Relaxed structures: ZrTa3C4

One point defect at a time was put into ZrTa3C4: C vacancy (next to 4 Ta and 2 Zr); Zr vacancy; Ta vacancy (site 2 of 2). The perfect cell has 32 atoms. Its lattice was held, and the atoms relaxed.

ZrTa3C4 (I4/mmm), relaxed in PBEsol:
{"group": "I4/mmm", "cell": {"a": 4.493, "c": 8.967}, "sites": [["C", "4c", 0, 0.5, 0], ["C", "4e", 0, 0, 0.2527], ["Ta", "2b", 0, 0, 0.5], ["Ta", "4d", 0, 0.5, 0.25], ["Zr", "2a", 0, 0, 0]]}

A neutral C vacancy (next to 4 Ta and 2 Zr) in ZrTa3C4 (I4/mmm), 32-atom cell, relaxed in r2SCAN:
{"group": "Fmmm", "cell": {"a": 9.04, "b": 9.04, "c": 18.038}, "sites": [["C", "4a", 0, 0, 0], ["C", "8e", 0.25, 0.25, 0], ["C", "8f", 0.25, 0.25, 0.25], ["C", "8i", 0, 0, 0.2504], ["C", "16m", 0, 0.249, 0.3766], ["C", "16n", 0.2484, 0, 0.3732], ["Ta", "8d", 0.25, 0, 0.25], ["Ta", "8h", 0, 0.2359, 0], ["Ta", "8i", 0, 0, 0.1269], ["Ta", "8i", 0, 0, 0.3689], ["Ta", "16j", 0.25, 0.25, 0.1215], ["Zr", "8c", 0, 0.25, 0.25], ["Zr", "8g", 0.2461, 0, 0.5]]}

A neutral C vacancy (next to 4 Ta and 2 Zr) in ZrTa3C4 (I4/mmm), 32-atom cell, relaxed in PBEsol:
{"group": "Fmmm", "cell": {"a": 8.985, "b": 8.985, "c": 17.934}, "sites": [["C", "4a", 0, 0, 0], ["C", "8e", 0.25, 0.25, 0], ["C", "8f", 0.25, 0.25, 0.25], ["C", "8i", 0, 0, 0.2503], ["C", "16m", 0, 0.2488, 0.3767], ["C", "16n", 0.2484, 0, 0.3734], ["Ta", "8d", 0.25, 0, 0.25], ["Ta", "8h", 0, 0.2366, 0], ["Ta", "8i", 0, 0, 0.1266], ["Ta", "8i", 0, 0, 0.3691], ["Ta", "16j", 0.25, 0.25, 0.122], ["Zr", "8c", 0, 0.25, 0.25], ["Zr", "8g", 0.2471, 0, 0.5]]}

A neutral Zr vacancy in ZrTa3C4 (I4/mmm), 32-atom cell, relaxed in r2SCAN:
{"group": "I4/mmm", "cell": {"a": 6.392, "c": 18.038}, "sites": [["C", "4e", 0, 0, 0.1273], ["C", "4e", 0, 0, 0.3741], ["C", "8f", 0.25, 0.25, 0.25], ["C", "8g", 0, 0.5, 0.123], ["C", "8h", 0.2489, 0.2489, 0], ["Ta", "4c", 0, 0.5, 0], ["Ta", "4e", 0, 0, 0.2543], ["Ta", "16m", 0.2434, 0.2434, 0.1198], ["Zr", "2b", 0, 0, 0.5], ["Zr", "4d", 0, 0.5, 0.25]]}

A neutral Zr vacancy in ZrTa3C4 (I4/mmm), 32-atom cell, relaxed in PBEsol:
{"group": "I4/mmm", "cell": {"a": 6.354, "c": 17.934}, "sites": [["C", "4e", 0, 0, 0.1267], ["C", "4e", 0, 0, 0.3744], ["C", "8f", 0.25, 0.25, 0.25], ["C", "8g", 0, 0.5, 0.1232], ["C", "8h", 0.2479, 0.2479, 0], ["Ta", "4c", 0, 0.5, 0], ["Ta", "4e", 0, 0, 0.2537], ["Ta", "16m", 0.2445, 0.2445, 0.1207], ["Zr", "2b", 0, 0, 0.5], ["Zr", "4d", 0, 0.5, 0.25]]}

A neutral Ta vacancy (site 2 of 2) in ZrTa3C4 (I4/mmm), 32-atom cell, relaxed in r2SCAN:
{"group": "I-42m", "cell": {"a": 6.392, "c": 18.038}, "sites": [["C", "4e", 0, 0, 0.1247], ["C", "4e", 0, 0, 0.3682], ["C", "8h", 0, 0.5, 0.1256], ["C", "8i", 0.2426, 0.2426, 0.0029], ["C", "8i", 0.2498, 0.2498, 0.7484], ["Ta", "2a", 0, 0, 0], ["Ta", "4c", 0, 0.5, 0], ["Ta", "4d", 0, 0.5, 0.25], ["Ta", "4e", 0, 0, 0.2467], ["Ta", "8i", 0.2453, 0.2453, 0.6214], ["Zr", "8i", 0.2459, 0.2459, 0.3787]]}

A neutral Ta vacancy (site 2 of 2) in ZrTa3C4 (I4/mmm), 32-atom cell, relaxed in PBEsol:
{"group": "I-42m", "cell": {"a": 6.354, "c": 17.934}, "sites": [["C", "4e", 0, 0, 0.1245], ["C", "4e", 0, 0, 0.3691], ["C", "8h", 0, 0.5, 0.1256], ["C", "8i", 0.2439, 0.2439, 0.0026], ["C", "8i", 0.2499, 0.2499, 0.7486], ["Ta", "2a", 0, 0, 0], ["Ta", "4c", 0, 0.5, 0], ["Ta", "4d", 0, 0.5, 0.25], ["Ta", "4e", 0, 0, 0.2467], ["Ta", "8i", 0.2457, 0.2457, 0.6219], ["Zr", "8i", 0.2463, 0.2463, 0.3783]]}
